Relaxed structures from a DFT study of Sc on Ru's site at the coherent twin boundary on (111) in Ru (Fm-3m)

They can include metastable forms and reference structures, such as a clean host or a free molecule. Learned potentials proposed many of the starting structures, and made any amorphous part.

A guest at one site (Ru191Sc), relaxed in r2SCAN:
192
Lattice="8.0305 -4.6364 0 0 9.2729 0 0 0 34.8831" pbc="T T T"
Ru 4.015 -2.316 0.033
Ru 6.694 -2.319 0.033
Ru 0.002 0.001 0.031
Ru 2.677 0 0.03
Ru 5.352 0.001 0.031
Ru 1.339 2.318 0.03
Ru 4.015 2.318 0.03
Ru 6.69 2.318 0.033
Ru 0.002 4.635 0.033
Ru 2.677 4.635 0.031
Ru 5.352 4.635 0.033
Ru 1.339 6.957 0.033
Ru 5.354 -3.091 2.234
Ru 8.027 -3.091 2.213
Ru 4.017 -0.776 2.213
Ru 6.687 -0.77 2.221
Ru 2.677 1.545 2.22
Ru 5.358 1.545 2.213
Ru 1.337 3.867 2.213
Ru 4.017 3.867 2.213
Ru 6.698 3.867 2.221
Ru 0 6.182 2.234
Ru 2.677 6.175 2.221
Ru 1.336 8.497 2.213
Ru 5.356 -1.551 4.382
Ru 2.677 -1.546 4.398
Ru 1.348 0.778 4.389
Ru 4.006 0.778 4.389
Ru 6.698 0.774 4.382
Ru -0.001 3.091 4.398
Ru 2.677 3.08 4.389
Ru 5.354 3.091 4.398
Ru 8.029 3.085 4.382
Ru 1.334 5.414 4.382
Ru 4.019 5.414 4.382
Ru 6.686 5.411 4.382
Ru 2.677 -0.064 6.538
Ru 1.283 2.35 6.538
Ru 4.071 2.35 6.538
Ru 6.695 -2.305 6.618
Ru 0.019 0.011 6.634
Ru 5.335 0.011 6.634
Ru 8.021 -0.009 6.618
Ru 6.689 2.331 6.618
Ru 2.677 4.615 6.634
Ru 5.363 4.627 6.618
Ru 1.351 6.951 6.618
Ru 4.002 6.951 6.618
Ru 5.354 -3.091 8.762
Ru 7.999 -3.095 8.762
Ru 4.035 -0.798 8.762
Ru 6.693 -0.773 8.762
Sc 2.677 1.545 8.762
Ru 5.386 1.541 8.762
Ru 1.326 3.894 8.762
Ru 4.027 3.894 8.762
Ru 6.691 3.863 8.762
Ru 0 6.182 8.762
Ru 2.677 6.183 8.762
Ru 1.319 8.475 8.762
Ru 6.695 -2.305 10.905
Ru 0.019 0.011 10.889
Ru 5.335 0.011 10.889
Ru 8.021 -0.009 10.905
Ru 6.689 2.331 10.905
Ru 2.677 4.615 10.889
Ru 5.363 4.627 10.905
Ru 1.351 6.951 10.905
Ru 4.002 6.951 10.905
Ru 2.677 -0.064 10.985
Ru 1.283 2.35 10.985
Ru 4.071 2.35 10.985
Ru 5.356 -1.551 13.142
Ru 2.677 -1.546 13.125
Ru 1.348 0.778 13.134
Ru 4.006 0.778 13.134
Ru 6.698 0.774 13.142
Ru -0.001 3.091 13.125
Ru 2.677 3.08 13.134
Ru 5.354 3.091 13.125
Ru 8.029 3.085 13.142
Ru 1.334 5.414 13.142
Ru 4.019 5.414 13.142
Ru 6.686 5.411 13.142
Ru 5.354 -3.091 15.289
Ru 8.027 -3.091 15.31
Ru 4.017 -0.776 15.31
Ru 6.687 -0.77 15.302
Ru 2.677 1.545 15.303
Ru 5.358 1.545 15.31
Ru 1.337 3.867 15.31
Ru 4.017 3.867 15.31
Ru 6.698 3.867 15.302
Ru 0 6.182 15.289
Ru 2.677 6.175 15.302
Ru 1.336 8.497 15.31
Ru 4.015 -2.316 17.49
Ru 6.694 -2.319 17.49
Ru 0.002 0.001 17.492
Ru 2.677 0 17.493
Ru 5.352 0.001 17.492
Ru 1.339 2.318 17.493
Ru 4.015 2.318 17.493
Ru 6.69 2.318 17.49
Ru 0.002 4.635 17.49
Ru 2.677 4.635 17.492
Ru 5.352 4.635 17.49
Ru 1.339 6.957 17.49
Ru 6.691 -3.863 19.682
Ru 5.354 -1.546 19.682
Ru 8.029 -1.545 19.678
Ru 1.337 0.772 19.678
Ru 4.016 0.772 19.678
Ru 6.693 0.773 19.682
Ru 2.677 3.092 19.678
Ru 5.355 3.092 19.678
Ru 1.338 5.41 19.682
Ru 4.016 5.41 19.682
Ru 0 7.727 19.682
Ru 2.677 7.726 19.678
Ru 5.354 -3.091 21.844
Ru 1.339 -0.772 21.844
Ru 4.015 -0.772 21.844
Ru 6.692 -0.772 21.844
Ru 0.001 1.546 21.844
Ru 5.353 1.546 21.844
Ru 1.338 3.863 21.844
Ru 4.015 3.863 21.844
Ru 6.693 3.864 21.844
Ru 0 6.182 21.844
Ru 2.677 6.181 21.844
Ru 2.677 1.545 21.851
Ru 4.016 -2.319 24.068
Ru 6.691 -2.319 24.068
Ru 0 0 24.068
Ru 2.677 0.001 24.066
Ru 5.354 0 24.068
Ru 1.339 2.318 24.066
Ru 4.015 2.318 24.066
Ru 6.693 2.318 24.068
Ru 0 4.637 24.068
Ru 2.677 4.637 24.068
Ru 5.354 4.637 24.068
Ru 1.338 6.954 24.068
Ru 6.693 -3.864 26.203
Ru 2.677 -1.545 26.203
Ru 5.354 -1.545 26.203
Ru 1.338 0.773 26.203
Ru 4.015 0.773 26.203
Ru 6.692 0.773 26.203
Ru 0 3.091 26.203
Ru 2.677 3.091 26.203
Ru 5.354 3.091 26.203
Ru 1.339 5.409 26.203
Ru 4.015 5.409 26.203
Ru 0 7.728 26.203
Ru 4.016 -2.319 28.338
Ru 6.691 -2.319 28.338
Ru 0 0 28.338
Ru 2.677 0.001 28.34
Ru 5.354 0 28.338
Ru 1.339 2.318 28.34
Ru 4.015 2.318 28.34
Ru 6.693 2.318 28.338
Ru 0 4.637 28.338
Ru 2.677 4.637 28.338
Ru 5.354 4.637 28.338
Ru 1.338 6.954 28.338
Ru 5.354 -3.091 30.563
Ru 1.339 -0.772 30.562
Ru 4.015 -0.772 30.562
Ru 6.692 -0.772 30.563
Ru 0.001 1.546 30.562
Ru 2.677 1.545 30.556
Ru 5.353 1.546 30.562
Ru 1.338 3.863 30.562
Ru 4.015 3.863 30.562
Ru 6.693 3.864 30.563
Ru 0 6.182 30.563
Ru 2.677 6.181 30.563
Ru 6.691 -3.863 32.725
Ru 5.354 -1.546 32.725
Ru 8.029 -1.545 32.728
Ru 1.337 0.772 32.728
Ru 4.016 0.772 32.728
Ru 6.693 0.773 32.725
Ru 2.677 3.092 32.728
Ru 5.355 3.092 32.728
Ru 1.338 5.41 32.725
Ru 4.016 5.41 32.725
Ru 0 7.727 32.725
Ru 2.677 7.726 32.728

A guest at one site (Ru191Sc), relaxed in r2SCAN:
192
Lattice="8.0305 -4.6364 0 0 9.2729 0 0 0 34.8831" pbc="T T T"
Ru 4.012 -2.316 0.033
Ru 6.691 -2.314 0.022
Ru 0 0 0.029
Ru 2.681 -0.001 0.022
Ru 5.354 0 0.046
Ru 1.339 2.322 0.022
Ru 4.019 2.32 0.033
Ru 6.689 2.316 0.022
Ru 0 4.633 0.033
Ru 2.677 4.636 0.046
Ru 5.35 4.635 0.022
Ru 1.341 6.952 0.022
Ru 5.343 -3.085 2.219
Ru 1.334 -0.77 2.216
Ru 4.017 -0.768 2.22
Ru 6.687 -0.773 2.22
Ru 0 1.54 2.216
Ru 5.357 1.541 2.22
Ru 2.688 1.552 2.219
Ru 1.344 3.863 2.22
Ru 4.013 3.868 2.22
Ru 6.696 3.866 2.216
Ru 0 6.169 2.219
Ru 2.674 6.178 2.22
Ru 6.646 -3.837 4.321
Ru 1.385 0.8 4.321
Ru 0 7.674 4.321
Ru 5.35 -1.56 4.393
Ru 2.647 -1.528 4.422
Ru 4.004 0.783 4.393
Ru 6.706 0.777 4.393
Ru 0 3.056 4.422
Ru 2.68 3.076 4.393
Ru 5.384 3.108 4.422
Ru 1.324 5.413 4.393
Ru 4.026 5.419 4.393
Sc 0 0 6.548
Ru 4.013 -2.317 6.637
Ru 6.661 -2.25 6.624
Ru 2.752 -0.007 6.624
Ru 5.354 0 6.628
Ru 4.018 2.32 6.637
Ru 6.648 2.257 6.624
Ru 1.37 2.387 6.624
Ru 0 4.634 6.637
Ru 2.677 4.636 6.628
Ru 5.278 4.629 6.624
Ru 1.382 6.893 6.624
Ru 5.369 -3.1 8.758
Ru 1.348 -0.778 8.805
Ru 4.017 -0.775 8.776
Ru 6.693 -0.77 8.776
Ru 2.661 1.536 8.758
Ru 5.351 1.545 8.776
Ru 0 1.556 8.805
Ru 1.337 3.866 8.776
Ru 4.013 3.861 8.776
Ru 6.683 3.858 8.805
Ru 0 6.2 8.758
Ru 2.68 6.181 8.776
Ru 4.015 -2.318 10.901
Ru 6.7 -2.304 10.927
Ru 0 0 10.894
Ru 2.685 -0.014 10.927
Ru 5.354 0 10.909
Ru 1.331 2.332 10.927
Ru 4.015 2.318 10.901
Ru 6.676 2.318 10.927
Ru 0 4.637 10.901
Ru 2.677 4.636 10.909
Ru 5.345 4.623 10.927
Ru 1.354 6.954 10.927
Ru 6.688 -3.861 13.142
Ru 2.673 -1.543 13.131
Ru 5.356 -1.55 13.134
Ru 1.343 0.775 13.142
Ru 4.011 0.773 13.134
Ru 6.695 0.776 13.134
Ru 0 3.087 13.131
Ru 2.675 3.087 13.134
Ru 5.357 3.093 13.131
Ru 1.336 5.413 13.134
Ru 4.02 5.41 13.134
Ru 0 7.723 13.142
Ru 5.353 -3.09 15.298
Ru 1.338 -0.773 15.3
Ru 4.015 -0.772 15.304
Ru 6.691 -0.773 15.304
Ru 0 1.545 15.3
Ru 2.678 1.546 15.298
Ru 5.355 1.545 15.304
Ru 1.339 3.863 15.304
Ru 4.015 3.865 15.304
Ru 6.692 3.864 15.3
Ru 0 6.181 15.298
Ru 2.676 6.181 15.304
Ru 4.015 -2.318 17.49
Ru 6.692 -2.318 17.489
Ru 0 0 17.489
Ru 2.677 0 17.489
Ru 5.354 0 17.487
Ru 1.339 2.319 17.489
Ru 4.015 2.318 17.49
Ru 6.692 2.318 17.489
Ru 0 4.637 17.49
Ru 2.677 4.636 17.487
Ru 5.353 4.637 17.489
Ru 1.338 6.954 17.489
Ru 6.692 -3.864 19.678
Ru 2.676 -1.545 19.678
Ru 5.354 -1.546 19.679
Ru 1.338 0.773 19.678
Ru 4.015 0.773 19.679
Ru 6.692 0.773 19.679
Ru 0 3.09 19.678
Ru 2.676 3.09 19.679
Ru 5.354 3.091 19.678
Ru 1.338 5.41 19.679
Ru 4.016 5.409 19.679
Ru 0 7.728 19.678
Ru 5.354 -3.091 21.841
Ru 1.339 -0.773 21.842
Ru 4.015 -0.773 21.842
Ru 6.692 -0.773 21.842
Ru 0 1.547 21.842
Ru 2.676 1.545 21.841
Ru 5.354 1.546 21.842
Ru 1.338 3.864 21.842
Ru 4.015 3.864 21.842
Ru 6.691 3.863 21.842
Ru 0 6.182 21.841
Ru 2.677 6.182 21.842
Ru 4.016 -2.318 24.065
Ru 6.692 -2.319 24.065
Ru 0 0 24.065
Ru 2.677 0 24.065
Ru 5.354 0 24.065
Ru 1.339 2.318 24.065
Ru 4.015 2.318 24.065
Ru 6.693 2.318 24.065
Ru 0 4.637 24.065
Ru 2.677 4.636 24.065
Ru 5.354 4.637 24.065
Ru 1.338 6.955 24.065
Ru 6.692 -3.864 26.201
Ru 2.677 -1.545 26.201
Ru 5.354 -1.545 26.201
Ru 1.338 0.773 26.201
Ru 4.016 0.773 26.201
Ru 6.692 0.772 26.201
Ru 0 3.091 26.201
Ru 2.677 3.091 26.201
Ru 5.354 3.091 26.201
Ru 1.339 5.409 26.201
Ru 4.015 5.409 26.201
Ru 0 7.727 26.201
Ru 4.016 -2.318 28.336
Ru 6.692 -2.319 28.336
Ru 0 0 28.333
Ru 2.676 0 28.336
Ru 5.354 0 28.336
Ru 1.338 2.318 28.336
Ru 4.015 2.318 28.336
Ru 6.692 2.319 28.336
Ru 0 4.637 28.336
Ru 2.677 4.636 28.336
Ru 5.354 4.637 28.336
Ru 1.338 6.955 28.336
Ru 5.351 -3.09 30.562
Ru 1.338 -0.773 30.559
Ru 4.016 -0.771 30.56
Ru 6.691 -0.773 30.56
Ru 0 1.545 30.559
Ru 2.679 1.547 30.562
Ru 5.354 1.544 30.56
Ru 1.34 3.864 30.56
Ru 4.014 3.865 30.56
Ru 6.692 3.864 30.559
Ru 0 6.179 30.562
Ru 2.676 6.181 30.56
Ru 6.691 -3.863 32.722
Ru 2.674 -1.544 32.721
Ru 5.355 -1.546 32.725
Ru 1.339 0.773 32.722
Ru 4.014 0.772 32.725
Ru 6.693 0.774 32.725
Ru 0 3.088 32.721
Ru 2.676 3.09 32.725
Ru 5.356 3.092 32.721
Ru 1.338 5.41 32.725
Ru 4.016 5.409 32.725
Ru 0 7.726 32.722

A guest at one site (Ru191Sc), relaxed in r2SCAN:
192
Lattice="8.0305 -4.6364 0 0 9.2729 0 0 0 34.8831" pbc="T T T"
Ru 6.686 -2.314 0.034
Ru 0.008 0.004 0.029
Ru 2.669 0.004 0.029
Ru 5.36 0.004 0.024
Ru 8.023 0.004 0.024
Ru 1.338 2.309 0.029
Ru 4.022 2.322 0.034
Ru 6.693 2.31 0.024
Ru 2.684 4.64 0.024
Ru 5.347 4.641 0.024
Ru 1.338 6.947 0.034
Ru 4.015 6.947 0.024
Ru 5.362 -3.079 2.223
Ru 7.986 -3.065 2.151
Ru 6.686 -0.786 2.223
Ru 2.721 1.571 2.151
Ru 5.345 1.558 2.223
Ru 4.022 3.85 2.223
Ru 0.015 6.183 2.223
Ru 2.662 6.183 2.223
Ru 1.338 8.449 2.151
Ru 3.983 -0.754 2.257
Ru 1.338 3.827 2.257
Ru 6.724 3.882 2.257
Ru 5.355 -1.546 4.397
Ru 7.991 -1.482 4.403
Sc 1.338 0.773 4.41
Ru 4.09 0.775 4.403
Ru 6.692 0.773 4.39
Ru 7.995 3.025 4.403
Ru 5.353 3.09 4.397
Ru 2.716 3.154 4.403
Ru 1.338 5.411 4.397
Ru 4.015 5.409 4.39
Ru 6.617 5.411 4.403
Ru 2.712 7.662 4.403
Ru 4.017 -2.293 6.634
Ru 6.721 -2.335 6.614
Ru 5.332 -0.014 6.634
Ru 3.986 2.301 6.614
Ru 6.69 2.344 6.634
Ru 0.023 4.625 6.634
Ru 2.654 4.625 6.634
Ru 5.375 4.622 6.634
Ru 1.338 6.988 6.614
Ru 2.726 -0.028 6.694
Ru 1.338 2.375 6.694
Ru 7.981 4.608 6.694
Ru 5.356 -3.091 8.772
Ru 8.027 -3.089 8.78
Ru 4.021 -0.776 8.779
Ru 6.693 -0.774 8.772
Ru 2.68 1.548 8.78
Ru 5.352 1.545 8.772
Ru 1.338 3.871 8.779
Ru 4.014 3.862 8.772
Ru 6.686 3.86 8.779
Ru 0.001 6.184 8.772
Ru 2.676 6.184 8.772
Ru 1.338 8.496 8.78
Ru 6.693 -2.319 10.901
Ru 0.003 0.002 10.923
Ru 2.673 0.002 10.923
Ru 5.357 0.006 10.909
Ru 8.024 0 10.909
Ru 1.338 2.314 10.923
Ru 4.014 2.318 10.901
Ru 6.696 2.313 10.909
Ru 2.683 4.636 10.909
Ru 5.351 4.642 10.909
Ru 4.012 6.949 10.909
Ru 1.338 6.956 10.901
Ru 2.68 -1.546 13.134
Ru 5.351 -1.544 13.136
Ru 1.338 0.773 13.132
Ru 4.017 0.771 13.134
Ru 6.692 0.773 13.135
Ru 0.001 3.093 13.134
Ru 2.676 3.093 13.134
Ru 5.356 3.092 13.136
Ru 8.028 3.091 13.134
Ru 1.338 5.406 13.136
Ru 4.015 5.409 13.135
Ru 6.69 5.407 13.134
Ru 5.354 -3.09 15.299
Ru 8.029 -3.09 15.299
Ru 4.015 -0.773 15.295
Ru 6.692 -0.773 15.299
Ru 2.679 1.547 15.299
Ru 5.353 1.546 15.299
Ru 1.338 3.864 15.295
Ru 4.016 3.863 15.299
Ru 6.692 3.864 15.295
Ru 0.001 6.182 15.299
Ru 2.676 6.182 15.299
Ru 1.338 8.498 15.299
Ru 4.015 -2.318 17.487
Ru 6.692 -2.318 17.487
Ru 0.001 0 17.487
Ru 2.676 0 17.487
Ru 5.354 0 17.487
Ru 1.338 2.317 17.487
Ru 4.015 2.318 17.487
Ru 6.692 2.318 17.487
Ru 0 4.636 17.487
Ru 2.677 4.636 17.487
Ru 5.354 4.637 17.487
Ru 1.338 6.955 17.487
Ru 6.692 -3.864 19.675
Ru 2.677 -1.546 19.675
Ru 5.353 -1.545 19.676
Ru 1.338 0.773 19.676
Ru 4.016 0.773 19.675
Ru 6.692 0.773 19.675
Ru 0 3.091 19.675
Ru 2.677 3.091 19.675
Ru 5.354 3.091 19.676
Ru 1.338 5.409 19.676
Ru 4.015 5.409 19.675
Ru 0 7.727 19.675
Ru 5.354 -3.091 21.839
Ru 1.338 -0.772 21.839
Ru 4.015 -0.773 21.839
Ru 6.692 -0.773 21.839
Ru 0 1.545 21.839
Ru 2.676 1.545 21.839
Ru 5.353 1.546 21.839
Ru 1.338 3.864 21.839
Ru 4.015 3.863 21.839
Ru 6.692 3.864 21.839
Ru 0 6.182 21.839
Ru 2.677 6.182 21.839
Ru 4.015 -2.318 24.063
Ru 6.691 -2.318 24.063
Ru 0 0 24.062
Ru 2.677 0 24.062
Ru 5.353 0 24.063
Ru 1.338 2.319 24.062
Ru 4.016 2.319 24.063
Ru 6.692 2.318 24.063
Ru 0 4.636 24.063
Ru 2.677 4.636 24.063
Ru 5.354 4.637 24.063
Ru 1.338 6.954 24.063
Ru 6.692 -3.864 26.198
Ru 2.677 -1.546 26.198
Ru 5.354 -1.546 26.198
Ru 1.338 0.773 26.196
Ru 4.015 0.773 26.198
Ru 6.692 0.773 26.197
Ru 0 3.091 26.198
Ru 2.677 3.091 26.198
Ru 5.353 3.091 26.198
Ru 1.338 5.409 26.198
Ru 4.015 5.409 26.197
Ru 0 7.727 26.198
Ru 4.015 -2.319 28.333
Ru 6.69 -2.317 28.336
Ru 2.678 -0.001 28.334
Ru 5.354 0.001 28.333
Ru 1.338 2.32 28.334
Ru 4.017 2.319 28.336
Ru 6.692 2.318 28.333
Ru -0.001 4.637 28.333
Ru 2.678 4.637 28.333
Ru 5.353 4.637 28.333
Ru 8.029 4.636 28.334
Ru 1.338 6.952 28.336
Ru 5.355 -3.092 30.558
Ru 1.338 -0.773 30.554
Ru 4.013 -0.772 30.556
Ru 6.693 -0.773 30.558
Ru 0 1.545 30.554
Ru 2.677 1.545 30.554
Ru 5.353 1.545 30.558
Ru 1.338 3.861 30.556
Ru 4.014 3.863 30.558
Ru 6.694 3.865 30.556
Ru 0 6.183 30.558
Ru 2.677 6.183 30.558
Ru 2.68 -1.547 32.714
Ru 5.349 -1.543 32.724
Ru 1.338 0.773 32.719
Ru 4.018 0.771 32.714
Ru 6.692 0.773 32.738
Ru 0 3.095 32.714
Ru 2.677 3.095 32.714
Ru 5.358 3.094 32.724
Ru 8.027 3.089 32.714
Ru 1.338 5.404 32.724
Ru 4.015 5.409 32.738
Ru 6.689 5.407 32.714

A guest at one site (Ru191Sc), relaxed in r2SCAN:
192
Lattice="8.0305 -4.6364 0 0 9.2729 0 0 0 34.8831" pbc="T T T"
Ru 6.704 -2.307 0.032
Ru 8.027 -0.016 0.032
Ru 6.68 2.329 0.032
Ru 5.357 4.621 0.032
Ru 1.354 6.959 0.032
Ru 4 6.959 0.032
Ru 0.029 0.017 0.057
Ru 5.324 0.017 0.057
Ru 2.677 4.603 0.057
Ru 5.354 -3.091 2.231
Ru 7.956 -3.091 2.231
Ru 4.053 -0.837 2.231
Ru 6.691 -0.772 2.233
Sc 2.677 1.545 2.231
Ru 5.428 1.545 2.231
Ru 1.301 3.928 2.231
Ru 4.053 3.928 2.231
Ru 6.693 3.864 2.233
Ru 0 6.182 2.231
Ru 2.677 6.181 2.233
Ru 1.301 8.435 2.231
Ru 2.677 -1.51 4.373
Ru 5.36 -1.53 4.406
Ru 6.682 0.76 4.406
Ru 0.03 3.073 4.373
Ru 5.323 3.073 4.373
Ru 8.024 3.106 4.406
Ru 1.355 5.407 4.406
Ru 3.999 5.407 4.406
Ru 6.702 5.396 4.406
Ru 1.294 0.747 4.484
Ru 4.06 0.747 4.484
Ru 2.677 3.143 4.484
Ru 4.026 -2.322 6.641
Ru 6.683 -2.325 6.641
Ru 2.677 0.011 6.635
Ru 5.36 -0.004 6.63
Ru 1.348 2.313 6.635
Ru 4.006 2.313 6.635
Ru 6.701 2.311 6.641
Ru 0.002 4.648 6.641
Ru 2.677 4.644 6.63
Ru 5.352 4.648 6.641
Ru 8.024 4.633 6.63
Ru 1.328 6.951 6.641
Ru 5.354 -3.091 8.763
Ru 8.029 -3.091 8.778
Ru 4.016 -0.774 8.778
Ru 6.695 -0.775 8.772
Ru 2.677 1.545 8.775
Ru 5.355 1.545 8.778
Ru 1.338 3.865 8.778
Ru 4.016 3.865 8.778
Ru 6.689 3.862 8.772
Ru 0 6.182 8.763
Ru 2.677 6.186 8.772
Ru 1.338 8.499 8.778
Ru 4.015 -2.316 10.913
Ru 6.694 -2.32 10.913
Ru 2.677 -0.003 10.91
Ru 5.356 -0.002 10.904
Ru 1.336 2.32 10.91
Ru 4.018 2.32 10.91
Ru 6.69 2.317 10.913
Ru 0.002 4.635 10.913
Ru 2.677 4.639 10.904
Ru 5.351 4.635 10.913
Ru 8.028 4.635 10.904
Ru 1.338 6.957 10.913
Ru 6.691 -3.863 13.133
Ru 2.677 -1.546 13.13
Ru 5.353 -1.547 13.133
Ru 1.339 0.773 13.133
Ru 4.014 0.773 13.133
Ru 6.693 0.774 13.133
Ru 0 3.091 13.13
Ru 2.677 3.09 13.133
Ru 5.354 3.091 13.13
Ru 1.337 5.41 13.133
Ru 4.017 5.41 13.133
Ru 0 7.726 13.133
Ru 5.354 -3.091 15.295
Ru 1.337 -0.772 15.297
Ru 4.016 -0.772 15.297
Ru 6.692 -0.772 15.298
Ru 0 1.544 15.297
Ru 2.677 1.545 15.293
Ru 5.354 1.544 15.297
Ru 1.339 3.864 15.297
Ru 4.014 3.864 15.297
Ru 6.693 3.864 15.298
Ru 0 6.182 15.295
Ru 2.677 6.181 15.298
Ru 4.015 -2.318 17.485
Ru 6.693 -2.318 17.485
Ru 0 0 17.484
Ru 2.677 0 17.485
Ru 5.354 0 17.484
Ru 1.338 2.318 17.485
Ru 4.015 2.318 17.485
Ru 6.692 2.318 17.485
Ru 0 4.636 17.485
Ru 2.677 4.636 17.484
Ru 5.354 4.636 17.485
Ru 1.339 6.955 17.485
Ru 6.692 -3.864 19.673
Ru 2.677 -1.546 19.673
Ru 5.354 -1.545 19.673
Ru 1.338 0.773 19.673
Ru 4.015 0.773 19.673
Ru 6.692 0.772 19.673
Ru 0 3.091 19.673
Ru 2.677 3.091 19.673
Ru 5.354 3.091 19.673
Ru 1.339 5.409 19.673
Ru 4.015 5.409 19.673
Ru 0 7.728 19.673
Ru 5.354 -3.091 21.837
Ru 1.339 -0.773 21.837
Ru 4.015 -0.773 21.837
Ru 6.692 -0.773 21.837
Ru 0 1.546 21.837
Ru 2.677 1.545 21.838
Ru 5.354 1.546 21.837
Ru 1.338 3.864 21.837
Ru 4.015 3.864 21.837
Ru 6.692 3.864 21.837
Ru 0 6.182 21.837
Ru 2.677 6.182 21.837
Ru 4.015 -2.318 24.06
Ru 6.692 -2.318 24.06
Ru 0 0 24.06
Ru 2.677 0 24.061
Ru 5.353 0 24.06
Ru 1.338 2.318 24.061
Ru 4.016 2.318 24.061
Ru 6.692 2.318 24.06
Ru 0 4.637 24.06
Ru 2.677 4.636 24.06
Ru 5.354 4.637 24.06
Ru 1.338 6.954 24.06
Ru 6.692 -3.863 26.196
Ru 5.353 -1.546 26.196
Ru 8.029 -1.545 26.197
Ru 1.338 0.773 26.196
Ru 4.015 0.773 26.196
Ru 6.692 0.773 26.196
Ru 2.677 3.091 26.196
Ru 5.355 3.092 26.197
Ru 1.338 5.409 26.196
Ru 4.016 5.409 26.196
Ru 0 7.727 26.196
Ru 2.677 7.726 26.197
Ru 4.014 -2.316 28.332
Ru 6.695 -2.319 28.332
Ru 0.002 0.001 28.331
Ru 2.677 -0.002 28.33
Ru 5.351 0.001 28.331
Ru 1.337 2.319 28.33
Ru 4.017 2.319 28.33
Ru 6.689 2.318 28.332
Ru 0.002 4.634 28.332
Ru 2.677 4.634 28.331
Ru 5.352 4.634 28.332
Ru 1.339 6.957 28.332
Ru 8.028 -3.093 30.547
Ru 4.018 -0.774 30.547
Ru 5.356 1.544 30.547
Ru 1.338 3.867 30.547
Ru 4.015 3.867 30.547
Ru 1.336 8.499 30.547
Ru 5.354 -3.091 30.571
Ru 6.688 -0.77 30.558
Ru 2.677 1.545 30.552
Ru 6.696 3.866 30.558
Ru 0 6.182 30.571
Ru 2.677 6.177 30.558
Ru 6.687 -3.859 32.719
Ru 5.352 -1.552 32.719
Ru 8.024 -1.542 32.725
Ru 1.345 0.777 32.719
Ru 4.008 0.777 32.719
Ru 6.697 0.778 32.719
Ru 2.677 3.083 32.719
Ru 5.36 3.095 32.725
Ru 1.332 5.411 32.719
Ru 4.022 5.411 32.719
Ru 0.002 7.721 32.719
Ru 2.677 7.72 32.725
Ru 2.677 -0.051 34.847
Ru 1.294 2.344 34.847
Ru 4.059 2.344 34.847
